Relaxed structures from a DFT study of the etch step HBr(g) → Br (on 1 Ti) + H (on 1 O) (HBr splitting its H-Br bond, starting over Ti and O) on bare tetragonal SrTiO3(001), TiO2-ended

They can include metastable forms and reference structures, such as a clean host or a free molecule. Learned potentials proposed many of the starting structures, and made any amorphous part.

A slab (BrHO64Sr16Ti24), relaxed in r2SCAN+rVV10 with the first 40 atoms held:
106
Lattice="11.0046 0 0 0 11.0046 0 0 0 25" pbc="T T F"
O 1.368 1.44 6.019
O 4.113 1.425 6.011
O 6.871 1.44 6.019
O 9.615 1.425 6.011
O 1.376 4.192 6.007
O 4.133 4.176 6
O 6.878 4.192 6.007
O 9.636 4.176 6
O 1.368 6.943 6.019
O 4.113 6.928 6.011
O 6.871 6.943 6.019
O 9.615 6.928 6.011
O 1.376 9.694 6.007
O 4.133 9.679 6
O 6.878 9.694 6.007
O 9.636 9.679 6
Ti 2.747 2.672 6.094
Ti 8.249 2.672 6.094
Ti 5.495 5.42 6.092
Ti 10.997 5.42 6.092
Ti 2.747 8.175 6.094
Ti 8.249 8.175 6.094
Ti 5.495 10.922 6.092
Ti 10.997 10.922 6.092
Sr -0.001 2.709 7.84
Sr 5.502 2.709 7.84
Sr 2.739 5.46 7.839
Sr 8.241 5.46 7.839
Sr -0.001 8.211 7.84
Sr 5.502 8.211 7.84
Sr 2.739 10.963 7.839
Sr 8.241 10.963 7.839
O 5.492 0.015 7.94
O 10.994 0.015 7.94
O 2.755 2.787 7.94
O 8.258 2.787 7.94
O 5.492 5.518 7.94
O 10.994 5.518 7.94
O 2.755 8.29 7.94
O 8.258 8.29 7.94
O 1.481 1.278 9.891
O 6.999 1.292 9.882
O 4.249 1.504 9.942
O 9.747 1.528 9.907
Ti 8.249 2.674 9.893
O 6.765 4.046 9.896
O 1.246 4.051 9.876
O 4.017 4.276 9.902
O 9.506 4.284 9.913
Ti 5.479 5.423 9.886
Ti 10.981 5.423 9.887
O 1.487 6.795 9.88
O 6.994 6.8 9.88
O 4.237 7.022 9.894
O 9.742 7.027 9.923
Ti 2.739 8.174 9.889
Ti 8.245 8.192 9.882
O 1.26 9.54 9.893
O 6.767 9.542 9.864
O 4.015 9.768 9.915
O 9.514 9.776 9.904
Ti 5.474 10.932 9.886
Ti 10.999 10.942 9.889
Ti 2.741 2.685 9.992
O 0.007 0.002 11.85
O 2.7 2.822 11.846
O 8.255 2.765 11.849
O 5.531 5.538 11.841
O 5.581 10.961 11.85
Sr 5.461 2.726 11.94
Sr 2.728 5.441 11.919
O 0.059 5.504 11.871
Sr 8.196 5.47 11.905
Sr 5.466 8.205 11.902
O 2.742 8.254 11.852
O 8.228 8.293 11.853
Sr 10.986 8.257 11.913
Sr 2.724 10.997 11.939
Sr 8.248 10.992 11.913
Sr 0.022 2.718 11.953
O 4.155 1.337 13.668
O 1.404 1.44 13.73
Ti 8.169 2.731 13.691
O 4.187 4.125 13.71
Ti 5.412 5.474 13.69
Ti 10.865 5.546 13.698
Ti 2.668 8.244 13.695
Ti 8.17 8.23 13.686
Ti 5.507 10.902 13.68
Ti 10.92 10.985 13.698
O 6.899 1.413 13.774
O 9.661 1.37 13.766
O 9.729 4.128 13.757
O 6.953 4.16 13.775
O 1.391 6.927 13.822
O 4.144 6.856 13.78
O 6.905 6.928 13.777
O 9.631 6.896 13.763
O 4.206 9.62 13.766
O 9.694 9.629 13.769
O 1.45 9.671 13.777
O 6.948 9.675 13.83
Ti 2.821 2.54 14.004
O 1.5 4.303 14.041
H 2.1 4.865 14.555
Br 2.971 2.651 16.432

A slab (BrHO64Sr16Ti24), relaxed in r2SCAN+rVV10 with the first 40 atoms held:
106
Lattice="11.0046 0 0 0 11.0046 0 0 0 25" pbc="T T F"
O 1.368 1.44 6.019
O 4.113 1.425 6.011
O 6.871 1.44 6.019
O 9.615 1.425 6.011
O 1.376 4.192 6.007
O 4.133 4.176 6
O 6.878 4.192 6.007
O 9.636 4.176 6
O 1.368 6.943 6.019
O 4.113 6.928 6.011
O 6.871 6.943 6.019
O 9.615 6.928 6.011
O 1.376 9.694 6.007
O 4.133 9.679 6
O 6.878 9.694 6.007
O 9.636 9.679 6
Ti 2.747 2.672 6.094
Ti 8.249 2.672 6.094
Ti 5.495 5.42 6.092
Ti 10.997 5.42 6.092
Ti 2.747 8.175 6.094
Ti 8.249 8.175 6.094
Ti 5.495 10.922 6.092
Ti 10.997 10.922 6.092
Sr -0.001 2.709 7.84
Sr 5.502 2.709 7.84
Sr 2.739 5.46 7.839
Sr 8.241 5.46 7.839
Sr -0.001 8.211 7.84
Sr 5.502 8.211 7.84
Sr 2.739 10.963 7.839
Sr 8.241 10.963 7.839
O 5.492 0.015 7.94
O 10.994 0.015 7.94
O 2.755 2.787 7.94
O 8.258 2.787 7.94
O 5.492 5.518 7.94
O 10.994 5.518 7.94
O 2.755 8.29 7.94
O 8.258 8.29 7.94
O 1.473 1.286 9.89
O 6.993 1.296 9.878
O 4.256 1.504 9.867
O 9.736 1.516 9.893
Ti 8.246 2.669 9.889
O 1.26 4.06 9.948
O 6.77 4.053 9.912
O 4.022 4.272 9.908
O 9.513 4.268 9.903
Ti 5.474 5.428 9.886
Ti 10.973 5.427 9.889
O 1.481 6.802 9.886
O 6.985 6.809 9.877
O 4.235 7.02 9.881
O 9.736 7.025 9.86
Ti 2.741 8.175 9.892
Ti 8.253 8.184 9.881
O 1.268 9.55 9.9
O 6.772 9.561 9.935
O 4.022 9.767 9.922
O 9.519 9.769 9.907
Ti 5.464 10.943 9.889
Ti 10.998 10.942 9.889
Ti 2.751 2.673 9.991
O 11.001 0.012 11.849
O 2.822 2.697 11.848
O 5.518 5.554 11.842
O 10.942 5.587 11.844
O 2.759 8.254 11.847
O 5.493 0.08 11.876
Sr 0 2.713 11.944
Sr 5.445 2.732 11.919
O 8.254 2.742 11.853
Sr 2.717 5.447 11.93
Sr 8.194 5.451 11.904
Sr 5.476 8.2 11.904
O 8.286 8.229 11.854
Sr 10.989 8.248 11.91
Sr 8.25 10.981 11.907
Sr 2.717 0.004 11.96
O 1.449 1.393 13.732
Ti 8.175 2.733 13.695
O 1.357 4.154 13.653
O 4.156 4.153 13.709
Ti 5.403 5.481 13.69
Ti 10.901 5.498 13.677
Ti 2.661 8.223 13.69
Ti 8.231 8.164 13.686
Ti 5.552 10.86 13.698
Ti 10.918 10.982 13.699
O 6.934 1.387 13.828
O 9.69 1.395 13.78
O 6.9 4.128 13.766
O 9.654 4.164 13.767
O 1.409 6.888 13.768
O 4.171 6.905 13.783
O 6.927 6.902 13.781
O 9.663 6.916 13.833
O 1.418 9.637 13.765
O 6.923 9.641 13.755
O 4.164 9.693 13.751
O 9.665 9.653 13.766
Ti 2.546 2.814 14.002
O 4.304 1.474 14.064
H 4.862 2.083 14.571
Br 2.636 2.989 16.43

A slab (BrHO64Sr16Ti24), relaxed in r2SCAN+rVV10 with the first 40 atoms held:
106
Lattice="11.0046 0 0 0 11.0046 0 0 0 25" pbc="T T F"
O 1.368 1.44 6.019
O 4.113 1.425 6.011
O 6.871 1.44 6.019
O 9.615 1.425 6.011
O 1.376 4.192 6.007
O 4.133 4.176 6
O 6.878 4.192 6.007
O 9.636 4.176 6
O 1.368 6.943 6.019
O 4.113 6.928 6.011
O 6.871 6.943 6.019
O 9.615 6.928 6.011
O 1.376 9.694 6.007
O 4.133 9.679 6
O 6.878 9.694 6.007
O 9.636 9.679 6
Ti 2.747 2.672 6.094
Ti 8.249 2.672 6.094
Ti 5.495 5.42 6.092
Ti 10.997 5.42 6.092
Ti 2.747 8.175 6.094
Ti 8.249 8.175 6.094
Ti 5.495 10.922 6.092
Ti 10.997 10.922 6.092
Sr -0.001 2.709 7.84
Sr 5.502 2.709 7.84
Sr 2.739 5.46 7.839
Sr 8.241 5.46 7.839
Sr -0.001 8.211 7.84
Sr 5.502 8.211 7.84
Sr 2.739 10.963 7.839
Sr 8.241 10.963 7.839
O 5.492 0.015 7.94
O 10.994 0.015 7.94
O 2.755 2.787 7.94
O 8.258 2.787 7.94
O 5.492 5.518 7.94
O 10.994 5.518 7.94
O 2.755 8.29 7.94
O 8.258 8.29 7.94
O 1.466 1.281 9.886
O 6.988 1.289 9.888
O 4.249 1.505 9.875
O 9.731 1.519 9.896
Ti 8.259 2.674 9.893
O 6.756 4.044 9.908
O 1.249 4.056 9.943
O 4.009 4.275 9.91
O 9.504 4.274 9.901
Ti 5.495 5.428 9.89
Ti 10.991 5.429 9.887
O 1.481 6.801 9.888
O 6.983 6.803 9.881
O 4.233 7.023 9.887
O 9.735 7.029 9.867
Ti 2.762 8.178 9.889
Ti 8.273 8.191 9.881
O 1.257 9.545 9.901
O 6.758 9.554 9.932
O 4.008 9.77 9.904
O 9.505 9.77 9.897
Ti 0.011 10.948 9.886
Ti 5.481 10.943 9.888
Ti 2.772 2.684 9.991
O 2.782 2.681 11.849
O 8.231 2.746 11.848
O 5.493 5.536 11.846
O 10.932 5.58 11.845
O 10.967 11 11.845
Sr 2.757 0.015 11.92
O 5.44 0.038 11.874
Sr 0.041 2.729 11.938
Sr 2.76 5.47 11.933
Sr 8.244 5.477 11.911
Sr 5.518 8.22 11.912
O 8.264 8.225 11.854
Sr 0.031 8.269 11.902
O 2.744 8.255 11.851
Sr 8.29 10.996 11.905
Sr 5.474 2.745 11.955
Ti 0.082 0.012 13.695
O 1.302 1.37 13.733
Ti 8.332 2.754 13.69
O 4.088 4.058 13.714
O 1.333 4.157 13.666
Ti 5.581 5.512 13.696
Ti 10.991 5.594 13.678
Ti 2.828 8.242 13.695
Ti 8.326 8.264 13.687
Ti 5.628 10.959 13.701
O 9.537 1.342 13.775
O 6.766 1.377 13.777
O 6.83 4.135 13.76
O 9.598 4.09 13.761
O 4.038 6.831 13.778
O 9.549 6.83 13.825
O 1.287 6.882 13.781
O 6.802 6.879 13.783
O 1.342 9.646 13.772
O 4.099 9.577 13.811
O 6.862 9.612 13.753
O 9.589 9.578 13.777
O 3.985 1.196 14.04
Ti 2.671 2.953 14.005
H 3.382 0.633 14.548
Br 2.557 2.867 16.434
